Relaxed structures from a DFT study of SiH2(NMe2)2 adsorbed on bare monoclinic ZrO2(-111)

They can include metastable forms and reference structures, such as a clean host or a free molecule. Learned potentials proposed many of the starting structures, and made any amorphous part.

A slab (C4H14N2O72SiZr36), relaxed in r2SCAN+rVV10 with the first 36 atoms held:
129
Lattice="11.9703 0 0 -4.9808 11.1149 0 0 0 30" pbc="T T F"
O 8.003 3.232 5
O 2.352 6.937 5
O -3.298 10.642 5
O 10.682 0.442 5.446
O 5.032 4.147 5.446
O -0.619 7.852 5.446
O 4.436 0.532 5.537
O -1.214 4.237 5.537
O 5.106 7.942 5.537
O 8.232 0.659 5.926
Zr 9.528 2.347 5.899
O 2.582 4.364 5.926
Zr 3.877 6.052 5.899
O -3.069 8.069 5.926
Zr -1.773 9.757 5.899
O 1.8 2.027 6.142
O 8.12 5.732 6.142
O 2.47 9.437 6.142
Zr 3.832 2.599 6.155
Zr -1.819 6.304 6.155
Zr 4.501 10.009 6.155
Zr 6.307 0.128 6.431
Zr 0.589 0.353 6.428
Zr 0.657 3.833 6.431
Zr 6.909 4.058 6.428
Zr 6.976 7.538 6.431
Zr 1.258 7.763 6.428
O 5.876 2.143 6.948
O 0.226 5.848 6.948
O 6.546 9.553 6.948
O -0.562 2.257 7.149
O 5.758 5.962 7.149
O 0.108 9.667 7.149
O 8.593 3.098 7.498
O 2.943 6.803 7.498
O -2.708 10.508 7.498
O 3.773 2.954 8.127
O -1.875 6.655 8.136
O 4.434 10.383 8.147
O 6.704 0.205 8.517
O 1.033 3.918 8.503
O 7.365 7.609 8.515
O 0.245 0.31 8.731
O 6.566 4.003 8.739
O 0.924 7.728 8.737
Zr -0.115 5.769 9.045
Zr 5.567 2.057 9.057
Zr 6.184 9.492 9.063
O 4.255 0.473 9.204
O -1.406 4.179 9.236
O 4.919 7.875 9.181
Zr -0.277 2.291 9.281
Zr 6.047 5.987 9.281
Zr 0.401 9.709 9.284
Zr 8.605 3.565 9.54
Zr 2.972 7.326 9.508
Zr -2.682 11.02 9.501
O 9.752 1.723 9.608
O 4.091 5.432 9.595
O -1.564 9.133 9.587
Zr 2.802 3.839 9.726
Zr -2.852 7.543 9.741
Zr 8.47 0.136 9.829
O 1.771 1.897 10.072
O 8.118 5.561 10.098
O 2.457 9.323 10.121
O 7.295 1.972 10.312
O 1.641 5.683 10.279
O -4 9.397 10.283
O 4.533 2.946 10.631
O -1.07 6.674 10.66
O 5.228 10.325 10.678
O -0.258 2.809 11.312
O 6.083 6.52 11.292
O 0.399 10.181 11.309
O 3.257 7.312 11.616
O -2.388 11.057 11.64
O 8.921 3.569 11.764
O 2.461 3.768 11.842
O -3.186 7.474 11.836
O 8.196 0.123 11.986
Zr 1.436 1.838 12.341
Zr 7.766 5.551 12.354
Zr 2.053 5.785 12.351
Zr 2.097 9.265 12.38
Zr -3.615 9.479 12.352
O 0.232 0.168 12.612
Zr 7.625 2.109 12.566
Zr 4.476 3.299 12.604
O 6.481 3.909 12.563
Zr -1.134 7.061 12.628
O 5.684 1.534 12.729
O 0.917 7.595 12.686
Zr 5.231 10.606 12.785
Zr -1.12 3.647 12.893
O 0.121 5.281 12.864
Zr 5.122 7.208 12.892
O 6.457 8.905 12.892
Zr -0.546 10.97 12.881
O 3.903 5.375 13.272
O -2.312 5.523 13.329
O 3.968 9.036 13.314
O -1.753 9.082 13.266
O 3.282 1.754 13.365
O 9.636 1.675 13.593
O 0.38 2.725 13.789
O 6.673 6.351 13.796
O 0.992 10.111 13.799
N 7.617 2.358 14.905
H 8.05 0.02 15.036
H 8.938 4.025 14.957
H 0.049 1.137 15.07
Si 9.069 1.103 15.123
H 7.237 4.443 15.144
N 5.435 10.868 15.117
H 6.11 0.947 15.328
H 5.586 2.65 15.441
C 7.992 3.69 15.39
H -4.461 10.573 15.433
C 11.723 0.229 15.589
C 6.412 1.949 15.629
H 4.065 9.365 15.696
H 5.777 8.902 15.809
C 5.06 9.72 15.952
H 9.516 1.711 16.418
H 8.131 3.675 16.479
H 11.684 0.435 16.667
H 6.59 1.954 16.713
H 5.079 9.992 17.016

A slab (C4H14N2O72SiZr36), relaxed in r2SCAN+rVV10 with the first 36 atoms held:
129
Lattice="11.9703 0 0 -4.9808 11.1149 0 0 0 30" pbc="T T F"
O 8.003 3.232 5
O 2.352 6.937 5
O -3.298 10.642 5
O 10.682 0.442 5.446
O 5.032 4.147 5.446
O -0.619 7.852 5.446
O 4.436 0.532 5.537
O -1.214 4.237 5.537
O 5.106 7.942 5.537
O 8.232 0.659 5.926
Zr 9.528 2.347 5.899
O 2.582 4.364 5.926
Zr 3.877 6.052 5.899
O -3.069 8.069 5.926
Zr -1.773 9.757 5.899
O 1.8 2.027 6.142
O 8.12 5.732 6.142
O 2.47 9.437 6.142
Zr 3.832 2.599 6.155
Zr -1.819 6.304 6.155
Zr 4.501 10.009 6.155
Zr 6.307 0.128 6.431
Zr 0.589 0.353 6.428
Zr 0.657 3.833 6.431
Zr 6.909 4.058 6.428
Zr 6.976 7.538 6.431
Zr 1.258 7.763 6.428
O 5.876 2.143 6.948
O 0.226 5.848 6.948
O 6.546 9.553 6.948
O -0.562 2.257 7.149
O 5.758 5.962 7.149
O 0.108 9.667 7.149
O 8.593 3.098 7.498
O 2.943 6.803 7.498
O -2.708 10.508 7.498
O 3.776 2.949 8.134
O -1.876 6.651 8.135
O 4.436 10.369 8.143
O 6.703 0.214 8.519
O 1.035 3.92 8.509
O 7.362 7.617 8.512
O 0.24 0.31 8.741
O 6.566 3.999 8.742
O 0.917 7.719 8.735
Zr 5.549 2.061 9.05
Zr -0.108 5.773 9.044
Zr 6.199 9.487 9.059
O 4.254 0.474 9.206
O -1.402 4.178 9.233
O 4.922 7.874 9.198
Zr -0.279 2.297 9.321
Zr 6.044 5.988 9.28
Zr 0.395 9.705 9.285
Zr 8.621 3.59 9.528
Zr 2.971 7.313 9.511
Zr -2.687 11.023 9.508
O 9.732 1.722 9.608
O 4.088 5.425 9.585
O -1.565 9.134 9.586
Zr 2.799 3.833 9.741
Zr -2.853 7.545 9.74
Zr 8.474 0.114 9.796
O 1.78 1.899 10.067
O 8.11 5.58 10.076
O 2.45 9.306 10.098
O 7.294 1.972 10.325
O 1.639 5.677 10.289
O -4.004 9.399 10.286
O 4.557 2.954 10.65
O -1.072 6.671 10.655
O 5.232 10.328 10.672
O -0.282 2.763 11.346
O 6.068 6.477 11.305
O 0.393 10.178 11.309
O 3.255 7.304 11.624
O -2.397 11.049 11.646
O 8.901 3.632 11.731
O 2.465 3.761 11.848
O -3.195 7.48 11.827
O 8.155 0.061 11.933
Zr 1.406 1.839 12.355
Zr 7.641 2.069 12.413
Zr 7.763 5.544 12.352
Zr 2.045 5.769 12.364
Zr 2.097 9.246 12.366
Zr -3.618 9.477 12.362
Zr 4.484 3.285 12.632
Zr -1.132 7.066 12.622
O 0.231 0.143 12.687
O 6.52 3.864 12.67
O 0.909 7.588 12.665
O 5.711 1.524 12.772
Zr 5.204 10.61 12.753
O 0.126 5.282 12.925
Zr 5.122 7.198 12.903
O 6.442 8.9 12.903
Zr -0.532 10.963 12.897
Zr -1.169 3.664 13.005
O 9.645 1.66 13.324
O 3.898 5.365 13.287
O -2.323 5.556 13.312
O 3.962 9.039 13.323
O -1.755 9.079 13.278
O 3.299 1.746 13.364
O 0.404 2.698 13.813
O 6.671 6.34 13.804
O 1.014 10.1 13.802
H 7.744 1.622 14.65
H 7.911 4.103 14.905
H 0.038 0.834 15.143
Si 9.247 1.602 15.058
N 5.093 11.072 15.121
N 9.883 3.327 15.219
C 8.722 4.149 15.634
H 3.31 10.032 15.601
C 11.425 0.108 15.71
H 9.021 5.193 15.724
H 6.954 10.254 15.691
H 4.81 9.149 15.929
H -0.159 2.949 16.008
C 4.333 10.131 15.965
C -1.061 3.496 16.269
H -0.808 4.558 16.351
H 8.895 1.546 16.54
H 8.331 3.797 16.597
H 11.355 0.432 16.756
H 4.314 10.476 17.005
H 10.525 3.159 17.239

A slab (C4H14N2O72SiZr36), relaxed in r2SCAN+rVV10 with the first 36 atoms held:
129
Lattice="11.9703 0 0 -4.9808 11.1149 0 0 0 30" pbc="T T F"
O 8.003 3.232 5
O 2.352 6.937 5
O -3.298 10.642 5
O 10.682 0.442 5.446
O 5.032 4.147 5.446
O -0.619 7.852 5.446
O 4.436 0.532 5.537
O -1.214 4.237 5.537
O 5.106 7.942 5.537
O 8.232 0.659 5.926
Zr 9.528 2.347 5.899
O 2.582 4.364 5.926
Zr 3.877 6.052 5.899
O -3.069 8.069 5.926
Zr -1.773 9.757 5.899
O 1.8 2.027 6.142
O 8.12 5.732 6.142
O 2.47 9.437 6.142
Zr 3.832 2.599 6.155
Zr -1.819 6.304 6.155
Zr 4.501 10.009 6.155
Zr 6.307 0.128 6.431
Zr 0.589 0.353 6.428
Zr 0.657 3.833 6.431
Zr 6.909 4.058 6.428
Zr 6.976 7.538 6.431
Zr 1.258 7.763 6.428
O 5.876 2.143 6.948
O 0.226 5.848 6.948
O 6.546 9.553 6.948
O -0.562 2.257 7.149
O 5.758 5.962 7.149
O 0.108 9.667 7.149
O 8.593 3.098 7.498
O 2.943 6.803 7.498
O -2.708 10.508 7.498
O 3.779 2.958 8.132
O -1.884 6.67 8.136
O 4.452 10.371 8.135
O 6.687 0.219 8.51
O 1.046 3.906 8.512
O 7.376 7.633 8.519
O 0.249 0.291 8.746
O 6.568 4.018 8.734
O 0.909 7.725 8.739
Zr 5.543 2.073 9.043
Zr -0.122 5.782 9.06
Zr 6.217 9.471 9.051
O 4.243 0.478 9.216
O -1.402 4.165 9.174
O 4.918 7.886 9.168
Zr -0.275 2.282 9.28
Zr 6.046 6.01 9.283
Zr 0.392 9.713 9.321
Zr 8.624 3.613 9.509
Zr 2.963 7.328 9.507
Zr -2.676 10.998 9.527
O 9.746 1.713 9.604
O 4.1 5.435 9.612
O -1.568 9.138 9.616
Zr 8.447 0.127 9.741
Zr 2.8 3.847 9.733
Zr -2.818 7.522 9.791
O 1.802 1.869 10.083
O 8.092 5.604 10.099
O 2.446 9.316 10.063
O 7.293 1.978 10.286
O 1.656 5.701 10.267
O -4.006 9.386 10.346
O 4.573 2.957 10.653
O -1.107 6.602 10.656
O 5.208 10.318 10.666
O -0.233 2.818 11.285
O 6.08 6.588 11.298
O 0.397 10.221 11.333
O 8.921 3.606 11.62
O 3.264 7.362 11.641
O 2.46 3.801 11.816
O -2.357 11.018 11.77
O 8.105 0.068 11.851
O -3.127 7.497 11.927
Zr 1.442 1.859 12.341
Zr 2.025 5.793 12.342
Zr 2.06 9.264 12.347
Zr 7.699 2.077 12.355
Zr 7.751 5.564 12.362
Zr -3.652 9.483 12.414
O 0.19 0.19 12.52
O 0.872 7.573 12.541
Zr 4.516 3.399 12.612
O 6.557 3.906 12.597
Zr 5.155 10.727 12.636
Zr -1.124 6.921 12.769
Zr -1.192 3.523 12.884
O 0.123 5.193 12.853
Zr 5.121 7.284 12.901
Zr 4.475 0.016 13.001
O 5.787 1.601 12.958
O 6.439 8.991 12.965
O 9.555 1.659 13.273
O 3.325 1.899 13.296
O -2.369 5.349 13.324
O 3.913 5.404 13.257
O 3.969 9.168 13.34
O -1.734 8.976 13.542
O 0.342 2.634 13.791
O 6.655 6.385 13.793
O 0.993 10.047 13.819
H -3.513 10.727 14.721
N -0.698 7.148 15.045
H 1.346 7.691 14.997
N -1.428 10.877 15.138
H 2.007 1.226 15.195
H 1.026 5.934 15.201
Si -1.253 8.989 15.251
C 2.163 0.16 15.371
C 0.698 6.95 15.461
H -2.577 6.341 15.628
H -1.196 5.249 15.835
H 5.447 0.258 15.908
H 4.257 1.59 15.92
C -1.528 6.29 15.912
H -2.513 8.711 15.998
C 4.401 0.515 16.072
H -0.116 9.171 16.206
H -3.127 11.037 16.397
H 0.8 7.062 16.546
H -1.431 6.6 16.961
H 4.149 0.28 17.114
